Relaxed surfaces of BaB2O4 (Pbcn)

Miller indices refer to the conventional cell with roughly a = 12.4 Å, b = 4.4 Å, c = 7.0 Å. A slab's termination, or an adsorbate's site, needn't be the most stable one. Unless it was free, the lattice is the bulk crystal's, which may come from another functional.

A (001) slab (16 B, 8 Ba and 32 O atoms), relaxed in r2SCAN:
56
Lattice="4.4145 0 0 0 12.501 0 0 0 28.8236" pbc="T T F"
O 3.333 7.43 8.203
B 2.942 8.693 8.225
B 0.735 10.059 8.225
O 1.126 11.322 8.203
O 1.548 8.929 8.269
O 3.755 9.822 8.269
Ba 1.062 6.322 9.076
Ba 3.269 12.429 9.076
O 3.81 2.684 9.58
O 1.603 3.567 9.58
B 0.774 2.477 9.836
B 2.981 3.773 9.836
O 1.161 1.272 10.225
O 3.369 4.979 10.225
O 1.062 7.458 11.473
O 3.27 11.294 11.473
B 1.453 8.708 11.706
B 3.66 10.043 11.706
O 2.838 8.933 11.859
O 0.631 9.819 11.859
Ba 1.147 0.027 12.617
Ba 3.355 6.223 12.617
O 0.646 2.677 13.54
O 2.853 3.574 13.54
B 3.669 2.452 13.64
B 1.462 3.799 13.64
O 3.272 1.192 13.78
O 1.065 5.059 13.78
O 3.35 7.442 15.044
O 1.142 11.309 15.044
B 2.952 8.703 15.183
B 0.745 10.049 15.183
O 1.562 8.928 15.284
O 3.769 9.824 15.284
Ba 1.06 6.278 16.207
Ba 3.267 12.474 16.207
O 3.784 2.683 16.965
O 1.577 3.568 16.965
B 0.755 2.458 17.117
B 2.962 3.793 17.117
O 1.145 1.207 17.351
O 3.352 5.043 17.351
O 1.046 7.522 18.599
O 3.253 11.229 18.599
B 1.433 8.728 18.988
B 3.64 10.024 18.988
O 2.811 8.934 19.243
O 0.604 9.817 19.243
Ba 1.145 0.072 19.748
Ba 3.353 6.179 19.748
O 3.289 1.179 20.621
B 3.679 2.442 20.599
O 0.659 2.679 20.554
O 2.867 3.572 20.554
B 1.472 3.808 20.599
O 1.082 5.071 20.621

A (110) slab (24 B, 12 Ba and 48 O atoms), relaxed in r2SCAN:
84
Lattice="7.1548 0 0 0 13.2576 0 0 0 27.1773" pbc="T T F"
O 0.027 4.214 8.209
O 3.551 10.843 8.209
Ba 5.422 5.968 8.505
Ba 5.31 12.597 8.505
O 5.816 2.239 8.604
B 7.043 2.958 8.561
O 4.916 8.867 8.604
B 3.689 9.587 8.561
O 2.921 6.507 8.8
O 0.657 13.136 8.8
O 0.977 2.251 9.077
O 2.6 8.88 9.077
B 0.897 0.939 9.546
B 4.762 2.578 9.465
B 2.681 7.568 9.546
B 5.971 9.207 9.465
O 4.047 1.413 9.821
O 6.685 8.042 9.821
O 4.485 3.799 9.901
O 6.247 10.428 9.901
Ba 1.851 4.607 10.35
Ba 1.726 11.236 10.35
O 1.088 0.737 10.932
O 2.489 7.366 10.932
B 4.118 0.693 11.03
O 6.649 5.995 10.97
B 6.614 7.321 11.03
O 4.083 12.624 10.97
B 0.863 1.527 12.048
B 2.714 8.155 12.048
O 0.593 2.83 12.074
O 2.984 9.459 12.074
O 4.318 1.495 12.153
O 6.414 8.124 12.153
Ba 5.418 4.154 12.528
Ba 5.314 10.783 12.528
O 2.902 5.116 12.819
O 0.675 11.745 12.819
O 0.973 0.862 13.291
O 2.605 7.491 13.291
B 4.371 1.223 13.539
B 6.361 7.852 13.539
B 2.784 6.155 13.638
B 0.793 12.783 13.638
O 6.182 6.516 13.886
O 4.55 13.145 13.886
O 4.253 2.262 14.358
O 6.479 8.89 14.358
Ba 1.736 3.224 14.649
Ba 1.841 9.852 14.649
O 2.836 5.883 15.024
O 0.741 12.511 15.024
O 6.562 4.548 15.103
B 6.292 5.851 15.13
O 4.171 11.176 15.103
B 4.441 12.48 15.13
B 0.541 0.056 16.148
B 3.037 6.685 16.148
O 4.665 0.012 16.245
O 0.506 1.383 16.207
O 6.067 6.641 16.245
O 3.072 8.012 16.207
Ba 5.304 2.771 16.827
Ba 5.428 9.399 16.827
O 2.67 3.578 17.277
O 0.907 10.207 17.277
O 3.108 5.965 17.356
O 0.47 12.594 17.356
B 6.258 6.438 17.632
B 4.474 13.067 17.632
B 2.393 4.8 17.712
B 1.184 11.429 17.712
O 6.178 5.127 18.101
O 4.554 11.756 18.101
O 4.234 0.871 18.378
O 6.498 7.499 18.378
B 0.112 4.42 18.616
O 1.338 5.139 18.573
B 3.466 11.048 18.616
O 2.239 11.768 18.573
Ba 1.733 1.409 18.672
Ba 1.845 8.038 18.672
O 7.128 3.163 18.968
O 3.604 9.792 18.968

A (310) slab (32 B, 16 Ba and 64 O atoms), relaxed in r2SCAN:
112
Lattice="7.1548 0 0 0 18.2117 0 0 0 27.744" pbc="T T F"
O 2.455 7.512 7.874
O 1.122 16.617 7.874
Ba 1.546 5.296 8.657
Ba 2.032 14.402 8.657
O 5.833 1.246 8.914
O 4.899 10.352 8.914
B 0.061 1.463 9.018
B 2.611 8.118 9.013
B 3.517 10.569 9.018
B 0.967 17.224 9.013
O 0.519 2.721 9.132
O 3.059 11.827 9.132
O 0.899 0.394 9.263
O 2.678 9.499 9.263
O 5.692 8.182 9.473
O 5.04 17.288 9.473
O 6.447 5.925 9.617
O 4.285 15.03 9.617
B 5.022 0.425 9.74
B 5.71 9.531 9.74
Ba 5.384 3.612 10.25
B 6.047 7.054 10.197
O 2.541 7.299 10.199
Ba 5.348 12.718 10.25
B 4.685 16.16 10.197
O 1.036 16.405 10.199
O 4.318 1.035 10.707
O 6.414 10.141 10.707
O 2.867 4.414 10.82
O 0.71 13.52 10.82
Ba 1.895 1.809 11.505
B 2.738 7.479 11.545
Ba 1.683 10.915 11.505
B 0.839 16.585 11.545
O 5.915 7.189 11.597
O 4.817 16.295 11.597
B 2.762 4.956 12.036
B 0.816 14.062 12.036
O 2.92 8.628 12.195
O 0.658 17.733 12.195
O 2.658 6.303 12.341
O 0.92 15.409 12.341
O 6.158 4.994 12.467
O 4.574 14.1 12.467
O 6.596 2.707 12.551
O 4.136 11.813 12.551
B 6.225 6.369 12.693
B 4.507 15.475 12.693
Ba 5.405 0.323 13.135
O 2.738 4.065 13.13
Ba 5.327 9.429 13.135
O 0.839 13.17 13.13
B 6.389 3.832 13.232
B 4.343 12.937 13.232
O 2.942 1.109 13.891
O 6.519 6.947 13.853
O 0.636 10.215 13.891
O 4.213 16.053 13.853
B 2.812 4.225 14.512
B 0.766 13.331 14.512
O 6.316 3.992 14.614
Ba 1.828 7.733 14.609
O 4.417 13.098 14.614
Ba 1.749 16.839 14.609
B 2.648 1.688 15.051
B 0.93 10.793 15.051
O 3.018 5.349 15.193
O 0.559 14.455 15.193
O 2.581 3.062 15.277
O 0.997 12.168 15.277
O 6.235 1.753 15.403
O 4.497 10.859 15.403
O 4.235 8.535 15.549
O 6.497 17.64 15.549
B 6.339 3.1 15.708
B 4.393 12.206 15.708
O 2.338 0.867 16.147
O 1.239 9.973 16.147
B 6.315 0.577 16.199
Ba 5.472 6.247 16.239
B 4.417 9.683 16.199
Ba 5.26 15.353 16.239
O 6.445 3.643 16.924
O 4.287 12.748 16.924
O 0.74 7.021 17.037
O 2.837 16.127 17.037
O 6.118 0.758 17.545
B 2.47 1.002 17.547
Ba 1.807 4.444 17.494
O 4.614 9.863 17.545
B 1.107 10.108 17.547
Ba 1.77 13.55 17.494
B 1.444 7.632 18.004
B 2.133 16.737 18.004
O 2.87 2.132 18.127
O 0.708 11.238 18.127
O 1.463 8.98 18.271
O 2.114 18.086 18.271
O 4.477 7.663 18.481
O 6.255 16.769 18.481
O 4.096 5.335 18.612
O 6.636 14.441 18.612
B 3.638 6.594 18.726
B 4.544 9.044 18.731
B 7.094 15.699 18.726
B 6.188 18.15 18.731
O 2.256 6.81 18.83
O 1.322 15.916 18.83
Ba 5.123 2.76 19.087
Ba 5.609 11.866 19.087
O 6.032 0.545 19.87
O 4.7 9.651 19.87

A (101) slab (16 B, 8 Ba and 32 O atoms), relaxed in r2SCAN:
56
Lattice="4.4145 0 0 0 14.4037 0 0 0 28.1401" pbc="T T F"
O 1.632 9.424 8.059
O 3.833 8.626 8.376
B 2.963 9.73 8.366
O 3.342 10.963 8.653
B 0.775 8.65 8.784
O 1.133 4.671 9.245
Ba 3.266 6.152 9.427
Ba 3.414 13.141 9.583
O 1.124 7.836 9.802
B 0.745 3.598 9.895
O 3.766 3.42 10.104
O 1.559 2.598 10.447
B 2.95 2.363 10.464
O 3.346 1.152 10.865
O 1.128 12.93 10.994
B 1.519 11.851 11.687
O 2.909 11.713 11.849
O 3.276 6.368 12.095
O 0.7 10.88 12.224
Ba 1.163 8.03 12.437
B 3.719 10.695 12.361
Ba 1.048 0.813 12.528
B 3.669 5.413 12.926
O 3.304 9.588 12.949
O 0.641 5.295 13.176
B 1.462 4.26 13.603
O 2.85 4.522 13.619
O 1.07 3.059 14.026
O 3.344 0.307 14.114
O 1.565 13.248 14.521
B 2.953 13.51 14.538
O 3.773 12.475 14.964
O 1.111 8.182 15.191
B 0.745 12.357 15.214
Ba 3.366 2.553 15.612
Ba 3.252 9.74 15.703
B 0.695 7.075 15.779
O 3.715 6.89 15.916
O 1.139 11.401 16.045
O 1.505 6.057 16.291
B 2.896 5.919 16.453
O 3.287 4.84 17.147
O 1.069 2.214 17.275
O 2.856 0.768 17.693
B 1.464 1.004 17.676
O 0.648 14.35 18.036
B 3.669 14.171 18.245
O 3.29 9.933 18.338
Ba 1 4.629 18.557
Ba 1.149 11.618 18.713
O 3.282 13.099 18.895
B 3.64 9.12 19.356
O 1.073 6.807 19.487
B 1.451 8.04 19.774
O 0.581 9.143 19.764
O 2.782 8.346 20.081

A (111) slab (24 B, 12 Ba and 48 O atoms), relaxed in r2SCAN:
84
Lattice="8.407 0 0 2.318 13.0534 0 0 0 28.597" pbc="T T F"
O 1.87 6.753 9.376
O 9.665 9.113 9.416
B 9.386 7.827 9.503
O 8.687 12.052 9.609
O 7.894 5.094 9.774
O 8.055 7.509 9.848
O 3.777 5.448 9.903
B 3.103 6.578 10.012
B 5.829 0.049 10.171
B 7.625 6.272 10.3
O 6.528 1.247 10.464
Ba 5.745 3.886 10.639
Ba 7.293 10.156 10.607
O 4.499 0.022 10.662
Ba 1.643 4.013 10.705
Ba 2.692 10.626 10.706
O 3.43 7.614 10.934
B 7.656 1.271 11.29
O 3.701 2.233 11.321
O 6.79 6.296 11.441
B 3.804 0.917 11.482
O 8.195 2.422 11.646
O 8.09 0.008 11.764
B 2.676 7.599 12.109
O 5.024 11.105 12.054
O 2.083 6.351 12.403
B 6.563 7.17 12.484
O 9.174 11.144 12.479
O 3.174 0.365 12.627
O 6.984 8.427 12.606
B 9.508 12.415 12.643
O 2.558 8.706 12.828
B 4.948 12.163 12.862
O 5.759 4.214 13.264
O 1.466 4.375 13.493
B 1.489 5.709 13.512
O 5.759 6.652 13.522
O 6.738 0.252 13.615
B 5.413 5.352 13.863
O 4.272 11.999 14.101
Ba 4.752 9.251 14.213
Ba 3.481 2.666 14.263
Ba 7.832 2.818 14.334
Ba 8.879 9.286 14.384
O 9.359 6.539 14.496
B 5.9 0.133 14.734
O 4.574 5.233 14.982
O 1.44 1.109 15.104
O 7.872 11.886 15.075
B 3.735 12.829 15.085
O 5.554 1.271 15.333
B 8.683 6.375 15.735
O 2.666 9.832 15.769
O 8.139 5.12 15.97
B 4.123 6.122 15.954
O 6.647 10.11 15.991
O 4.457 7.394 16.118
B 7.068 11.368 16.113
O 3.141 12.187 16.194
O 8.607 7.433 16.543
B 2.548 10.939 16.488
O 3.223 5.476 16.833
O 3.118 3.062 16.951
B 7.509 4.567 17.115
O 6.841 12.242 17.156
O 7.612 3.251 17.276
B 3.656 4.214 17.307
O 10.2 10.924 17.663
Ba 1.263 1.472 17.892
O 6.814 5.462 17.935
Ba 2.532 7.911 17.891
Ba 5.567 1.599 17.958
Ba 6.338 8.381 17.99
O 4.785 4.237 18.133
B 6.006 12.265 18.297
B 5.484 5.435 18.426
B 10.528 11.96 18.585
O 7.536 0.037 18.694
O 5.576 11.029 18.749
O 3.419 0.39 18.823
O 4.944 6.486 18.988
B 4.245 10.711 19.094
O 3.966 9.425 19.181
O 3.354 11.785 19.221

A (102) slab (24 B, 12 Ba and 48 O atoms), relaxed in r2SCAN:
84
Lattice="4.4145 0 0 0 26.0057 0 0 0 27.659" pbc="T T F"
O 2.819 3.94 8.089
O 0.616 3.095 8.216
O 3.331 25.079 8.202
B 1.49 4.163 8.463
B 3.678 3.027 8.631
B 3.724 23.885 8.59
Ba 1.189 0.438 8.66
O 0.704 23.665 8.704
O 1.115 5.296 9.035
B 1.515 22.578 8.981
O 2.911 22.806 8.957
O 1.126 21.355 9.325
O 3.331 2.018 9.453
Ba 3.388 20.543 10.418
Ba 0.99 7.144 10.49
O 1.15 25.982 11.325
O 3.28 13.044 11.614
O 2.82 17.985 11.62
O 3.281 6.629 11.822
B 1.446 18.257 11.841
B 3.672 11.809 11.865
O 0.614 17.134 11.858
O 1.061 19.516 11.948
B 0.758 24.851 11.892
Ba 3.26 1.512 12.034
O 0.655 11.588 11.958
B 1.467 10.469 12.106
O 2.861 10.695 12.084
O 3.786 24.669 12.104
B 2.893 5.412 12.236
Ba 1.138 14.352 12.178
B 3.652 17.017 12.165
O 1.062 9.218 12.294
B 2.964 23.567 12.274
O 1.503 5.24 12.355
O 3.352 22.295 12.417
O 1.578 23.817 12.352
O 3.713 4.343 12.521
B 0.693 4.126 12.608
O 1.111 2.912 12.907
O 3.263 15.968 12.884
Ba 3.35 8.498 13.84
Ba 1.064 21.445 13.819
O 3.304 1.025 14.752
O 1.151 13.975 14.775
O 0.701 25.6 15.138
B 3.721 25.817 15.051
O 1.062 7.647 15.242
O 2.837 6.126 15.307
O 2.912 24.703 15.304
B 1.45 6.375 15.385
O 3.353 20.724 15.365
B 1.521 24.53 15.423
B 0.762 12.925 15.494
Ba 3.277 15.591 15.481
Ba 1.154 2.424 15.625
O 0.628 5.274 15.555
O 1.553 19.248 15.575
B 2.947 19.473 15.553
O 3.354 10.427 15.711
O 3.76 18.354 15.701
B 3.656 5.092 15.767
B 2.968 11.686 15.818
O 3.801 12.808 15.801
B 0.743 18.133 15.794
O 1.133 23.313 15.837
O 1.594 11.958 16.039
O 1.135 16.898 16.045
O 3.264 3.961 16.334
Ba 1.026 9.399 17.241
Ba 3.424 22.798 17.169
O 1.083 1.918 18.206
O 3.289 8.588 18.334
O 3.299 24.647 18.624
O 1.503 7.136 18.702
B 2.899 7.364 18.678
B 0.737 0.909 19.028
Ba 3.225 3.499 18.999
O 3.71 6.277 18.955
B 0.691 6.058 19.069
B 2.925 25.78 19.196
O 3.798 0.842 19.443
O 1.084 4.863 19.457
O 1.595 26.002 19.57

A (102) slab (40 B, 20 Ba and 80 O atoms), relaxed in r2SCAN:
140
Lattice="4.4145 0 0 0 26.0057 0 0 0 34.5376" pbc="T T F"
O 2.814 3.956 8.115
O 0.611 3.112 8.247
O 3.326 25.102 8.194
B 1.482 4.186 8.476
B 3.718 23.903 8.576
Ba 1.186 0.45 8.655
B 3.671 3.041 8.656
O 0.699 23.686 8.689
O 2.906 22.825 8.938
O 1.105 5.33 9.022
B 1.509 22.593 8.957
O 1.119 21.368 9.286
O 3.324 2.028 9.473
Ba 3.382 20.551 10.398
Ba 0.995 7.173 10.482
O 1.148 25.99 11.325
O 3.273 13.051 11.594
O 2.824 18.019 11.654
O 3.285 6.629 11.809
B 1.446 18.291 11.849
B 3.66 11.841 11.944
O 0.617 17.167 11.899
O 1.058 19.553 11.903
B 0.76 24.855 11.89
Ba 3.266 1.482 12.037
O 0.64 11.622 12.087
O 3.789 24.676 12.109
B 2.896 5.409 12.208
B 1.456 10.503 12.192
O 2.847 10.741 12.227
Ba 1.137 14.392 12.167
B 3.65 17.038 12.187
O 1.505 5.233 12.32
O 1.057 9.238 12.296
B 2.966 23.57 12.263
O 1.581 23.825 12.346
O 3.355 22.301 12.393
O 3.715 4.337 12.494
B 0.694 4.124 12.58
O 1.112 2.913 12.9
O 3.26 15.969 12.872
Ba 3.36 8.488 13.842
Ba 1.066 21.453 13.817
O 3.273 0.98 14.775
O 1.148 13.988 14.766
O 1.066 7.628 15.236
O 2.846 6.112 15.298
O 3.355 20.642 15.273
B 3.667 25.828 15.284
B 1.457 6.362 15.373
B 0.757 12.86 15.355
Ba 3.267 15.498 15.54
O 1.563 19.153 15.459
B 2.954 19.395 15.486
O 0.642 25.64 15.469
Ba 1.154 2.422 15.556
O 0.638 5.255 15.551
O 3.787 12.694 15.571
B 3.664 5.075 15.747
B 2.965 11.58 15.721
O 3.77 18.286 15.695
B 1.46 24.534 15.659
O 2.85 24.781 15.709
O 3.357 10.315 15.814
O 1.579 11.84 15.813
O 1.067 23.277 15.845
B 0.746 18.102 15.855
O 3.268 3.941 16.307
O 1.143 16.925 16.332
Ba 1.057 9.441 17.282
Ba 3.358 22.47 17.256
O 1.146 1.965 18.231
O 3.272 14.986 18.206
O 3.348 8.634 18.692
B 3.668 13.809 18.682
O 2.835 20.071 18.724
O 1.057 21.596 18.723
B 0.75 0.83 18.791
O 1.565 7.13 18.829
O 0.645 13.625 18.843
B 1.449 20.331 18.817
B 2.954 7.377 18.879
O 3.776 0.65 18.987
Ba 3.26 3.483 18.982
Ba 1.148 16.413 18.998
O 0.628 19.217 18.966
O 3.773 6.271 19.068
B 1.46 12.516 19.052
O 2.851 12.758 19.078
B 3.658 19.051 19.183
B 2.957 25.549 19.165
O 1.569 25.799 19.24
B 0.748 6.083 19.254
O 1.059 11.269 19.265
O 3.348 24.283 19.302
O 1.141 4.925 19.763
O 3.267 17.923 19.772
Ba 3.348 10.458 20.721
Ba 1.055 23.423 20.696
O 3.302 2.992 21.637
O 1.154 15.942 21.665
O 0.699 1.568 22.044
B 3.72 1.781 21.957
O 1.059 9.61 22.144
O 2.91 0.672 22.217
O 2.833 8.086 22.191
O 3.357 22.673 22.242
B 1.519 0.496 22.33
B 1.448 8.341 22.275
O 1.568 21.17 22.31
B 2.959 21.408 22.346
O 0.626 7.235 22.429
B 0.764 14.873 22.351
Ba 3.277 17.519 22.371
Ba 1.149 4.423 22.5
O 3.774 20.289 22.45
B 3.655 7.056 22.648
O 3.356 12.358 22.635
O 3.798 14.744 22.638
B 0.755 20.07 22.594
B 2.969 13.62 22.689
O 1.13 25.282 22.729
O 1.591 13.892 22.884
O 1.142 18.86 22.943
O 3.266 5.921 23.213
Ba 1.032 11.36 24.14
Ba 3.42 24.738 24.055
O 1.091 3.878 25.065
O 3.296 10.543 25.251
O 3.31 0.575 25.516
O 1.509 9.086 25.6
B 2.905 9.318 25.581
O 3.716 8.225 25.849
B 0.743 2.865 25.882
Ba 3.229 5.455 25.883
B 0.696 8.008 25.962
B 2.932 1.719 26.062
O 3.804 2.794 26.291
O 1.088 6.809 26.344
O 1.601 1.949 26.422

A (021) slab (40 B, 20 Ba and 80 O atoms), relaxed in r2SCAN:
140
Lattice="12.501 0 0 0 14.975 0 0 0 27.8156" pbc="T T F"
O 7.684 5.055 8.842
O 11.068 12.542 8.842
O 9.975 4.272 9.186
O 8.777 11.76 9.186
Ba 6.016 3.144 9.279
B 8.911 5.174 9.328
Ba 0.234 10.632 9.279
B 9.841 12.661 9.328
O 11.093 2.2 9.486
B 9.979 2.906 9.47
O 7.658 9.687 9.486
B 8.773 10.394 9.47
O 4.437 1.111 9.735
O 1.814 8.598 9.735
O 8.713 2.409 9.927
O 10.039 9.896 9.927
O 3.704 7.064 10.045
O 2.547 14.551 10.045
O 9.165 6.301 10.142
Ba 6.658 7.37 10.134
O 9.586 13.789 10.142
Ba 12.094 14.857 10.134
B 3.479 0.57 10.442
B 2.771 8.057 10.442
O 4.968 5.143 10.668
B 3.823 5.827 10.693
O 1.283 12.63 10.668
B 2.428 13.314 10.693
O 11.506 6.331 10.767
O 7.246 13.818 10.767
B 10.234 6.6 10.976
B 8.517 14.088 10.976
B 8.424 2.785 11.239
Ba 12.36 3.958 11.169
B 10.328 10.272 11.239
Ba 6.391 11.445 11.169
O 2.649 5.373 11.336
O 3.601 12.86 11.336
O 7.15 2.8 11.648
O 11.601 10.288 11.648
O 3.361 0.948 11.818
O 2.889 8.435 11.818
O 1.03 1.585 11.92
O 5.221 9.073 11.92
O 9.544 3.186 11.968
O 9.208 10.673 11.968
O 9.903 7.268 12.185
O 8.848 14.756 12.185
Ba 6.043 0.52 12.424
B 2.254 1.489 12.44
Ba 0.208 8.007 12.424
B 3.997 8.976 12.44
O 7.533 6.914 12.629
O 11.218 14.402 12.629
B 2.39 5.491 12.708
B 3.861 12.979 12.708
B 8.775 7.252 12.982
B 9.976 14.739 12.982
O 1.131 5.479 13.125
O 5.12 12.966 13.125
B 9.813 3.548 13.301
Ba 6.106 4.628 13.303
B 8.938 11.035 13.301
Ba 0.145 12.116 13.303
O 3.537 5.655 13.499
O 2.714 13.142 13.499
O 11.083 3.526 13.694
O 7.668 11.014 13.694
O 2.447 1.938 13.767
O 3.803 9.425 13.767
O 8.698 3.919 14.049
O 10.054 11.406 14.049
O 4.833 2.33 14.121
O 1.418 9.817 14.121
O 9.787 0.201 14.317
O 8.964 7.689 14.317
Ba 12.356 1.228 14.512
B 3.563 2.308 14.515
Ba 6.395 8.715 14.512
B 2.688 9.796 14.515
O 7.381 0.378 14.69
O 11.37 7.865 14.69
B 3.726 6.092 14.833
B 2.525 13.579 14.833
B 8.64 0.365 15.107
B 10.111 7.852 15.107
O 4.968 6.43 15.186
O 1.283 13.917 15.186
B 8.504 4.367 15.376
Ba 12.294 5.336 15.391
B 10.247 11.855 15.376
Ba 6.458 12.824 15.391
O 2.598 6.075 15.631
O 3.653 13.563 15.631
O 3.293 2.67 15.847
O 2.957 10.158 15.847
O 7.28 4.271 15.896
O 11.471 11.758 15.896
O 9.612 4.908 15.998
O 9.14 12.396 15.998
O 0.9 3.056 16.168
O 5.351 10.543 16.168
O 8.9 0.484 16.48
O 9.852 7.971 16.48
Ba 6.11 1.898 16.646
B 2.173 3.071 16.577
Ba 0.141 9.386 16.646
B 4.077 10.559 16.577
B 2.267 6.743 16.84
B 3.984 14.231 16.84
O 0.995 7.013 17.049
O 5.255 14.5 17.049
B 10.073 0.029 17.123
O 11.218 0.713 17.148
B 8.678 7.517 17.123
O 7.533 8.201 17.148
B 9.73 5.286 17.374
B 9.022 12.774 17.374
Ba 5.843 5.974 17.681
O 3.336 7.042 17.673
Ba 0.407 13.461 17.681
O 2.915 14.53 17.673
O 8.797 6.28 17.771
O 9.954 13.767 17.771
O 2.462 3.447 17.889
O 3.788 10.935 17.889
O 10.687 4.745 18.081
O 8.064 12.233 18.081
B 3.728 2.95 18.345
O 4.843 3.656 18.33
B 2.522 10.437 18.345
O 1.408 11.144 18.33
B 2.66 0.682 18.488
Ba 12.267 2.712 18.537
B 3.59 8.17 18.488
Ba 6.485 10.199 18.537
O 3.724 1.584 18.63
O 2.526 9.071 18.63
O 1.433 0.801 18.974
O 4.817 8.289 18.974

A (210) slab (24 B, 12 Ba and 48 O atoms), relaxed in r2SCAN:
84
Lattice="7.1548 0 0 0 15.3045 0 0 0 27.1438" pbc="T T F"
O 0.912 14.18 7.969
O 5.762 1.913 8.252
B 7.138 2.146 8.47
O 0.448 3.39 8.475
O 0.782 1.112 8.92
Ba 5.379 4.544 9.026
B 0.8 15.028 8.953
Ba 1.987 12.279 9.144
O 4.815 0.006 9.278
B 4.927 1.378 9.254
O 3.096 5.49 9.715
O 4.201 13.121 9.942
O 4.325 2.237 10.096
O 4.999 8.436 10.103
O 3.119 9.896 10.079
B 3.615 8.668 10.23
B 4.564 14.369 10.25
O 0.874 14.471 10.286
Ba 1.87 3.136 10.722
B 2.9 6.255 10.76
O 2.822 7.657 10.757
O 5.931 6.47 11.026
Ba 5.398 11.09 10.97
B 5.826 7.851 11.098
O 6.516 4.254 11.528
O 0.768 11.828 11.513
O 4.742 14.801 11.58
B 0.796 14.979 11.562
O 0.658 0.939 11.945
B 6.249 5.469 11.979
O 2.654 5.638 12.009
O 6.441 8.64 11.977
Ba 5.397 1.991 12.639
Ba 1.759 9.481 12.623
B 0.885 12.623 12.586
O 0.932 14.003 12.599
O 4.58 12.806 12.847
B 4.49 14.205 12.828
O 2.928 2.892 13.278
O 6.17 5.9 13.307
B 2.768 6.06 13.315
O 4.184 10.569 13.386
O 2.971 7.307 13.758
B 4.387 11.816 13.829
O 0.985 11.975 13.836
O 4.227 14.983 13.865
B 2.664 3.671 14.316
O 2.575 5.069 14.297
Ba 1.757 0.58 14.504
O 6.222 3.873 14.545
Ba 5.396 8.394 14.521
B 6.269 5.252 14.557
O 4.5 12.237 15.135
O 6.497 1.632 15.199
O 0.714 9.236 15.167
B 0.905 12.406 15.165
B 6.359 2.897 15.582
O 2.413 3.074 15.564
O 6.387 6.048 15.631
O 0.639 13.621 15.616
B 1.329 10.024 16.046
O 1.224 11.406 16.118
Ba 1.757 6.786 16.174
O 4.333 10.218 16.386
B 4.255 11.621 16.384
Ba 5.284 14.74 16.421
O 6.28 3.405 16.858
B 2.591 3.506 16.894
B 3.54 9.208 16.913
O 2.83 0.334 17.047
O 2.155 9.439 17.041
O 4.036 7.979 17.065
O 2.954 4.755 17.202
O 4.058 12.386 17.429
B 2.228 1.193 17.89
O 2.339 2.565 17.866
Ba 5.168 5.597 18
Ba 1.775 13.332 18.118
O 6.372 1.459 18.224
B 6.355 2.848 18.19
B 0.016 0.425 18.674
O 6.707 14.485 18.668
O 1.393 0.658 18.891
O 6.243 3.695 19.175
